Relaxed crystal structures

MgTa2(BO3)4 (P-1), relaxed in r2SCAN:
{"group": "P-1", "cell": {"a": 8.316, "b": 4.754, "c": 5.733, "alpha": 64.89, "beta": 103.93, "gamma": 89.95}, "sites": [["Mg", "1a", 0, 0, 0], ["Ta", "2i", 0.259, 0.251, 0.5054], ["B", "2i", 0.1155, 0.631, 0.7371], ["B", "2i", 0.628, 0.1258, 0.738], ["O", "2i", 0.2429, 0.473, 0.7125], ["O", "2i", 0.1297, 0.9211, 0.7374], ["O", "2i", 0.9695, 0.4971, 0.7505], ["O", "2i", 0.7666, 0.9545, 0.7484], ["O", "2i", 0.6469, 0.4142, 0.7293], ["O", "2i", 0.4731, 0.0259, 0.7204]]}

CaTa2(BO3)4 (P-1), relaxed in r2SCAN:
{"group": "P-1", "cell": {"a": 8.528, "b": 4.91, "c": 6.008, "alpha": 65.16, "beta": 103.55, "gamma": 89.92}, "sites": [["Ca", "1a", 0, 0, 0], ["Ta", "2i", 0.2581, 0.2575, 0.4996], ["B", "2i", 0.116, 0.6455, 0.7168], ["B", "2i", 0.6243, 0.1313, 0.7226], ["O", "2i", 0.2321, 0.4685, 0.6994], ["O", "2i", 0.142, 0.9231, 0.7151], ["O", "2i", 0.9687, 0.538, 0.7361], ["O", "2i", 0.7501, 0.9468, 0.7322], ["O", "2i", 0.6597, 0.4001, 0.7279], ["O", "2i", 0.469, 0.0575, 0.7022]]}

CaTa2O6 (P-31m), relaxed in PBE0:
{"group": "P-31m", "cell": {"a": 5.272, "c": 5.001}, "sites": [["Ca", "1a", 0, 0, 0], ["Ta", "2d", "1/3", "2/3", 0.5], ["O", "6k", 0.3706, 0, 0.2855]]}

LiTaO3 (R-3), relaxed in PBE0:
{"group": "R-3", "cell": {"a": 5.216, "c": 14.33}, "sites": [["Li", "6c", 0, 0, 0.3591], ["Ta", "6c", 0, 0, 0.1487], ["O", "18f", 0.3176, 0.0317, 0.2433]]}

MgTa2O6 (P-31m), relaxed in PBE0:
{"group": "P-31m", "cell": {"a": 5.186, "c": 4.528}, "sites": [["Mg", "1a", 0, 0, 0], ["Ta", "2d", "1/3", "2/3", 0.5], ["O", "6k", 0.3521, 0, 0.2684]]}
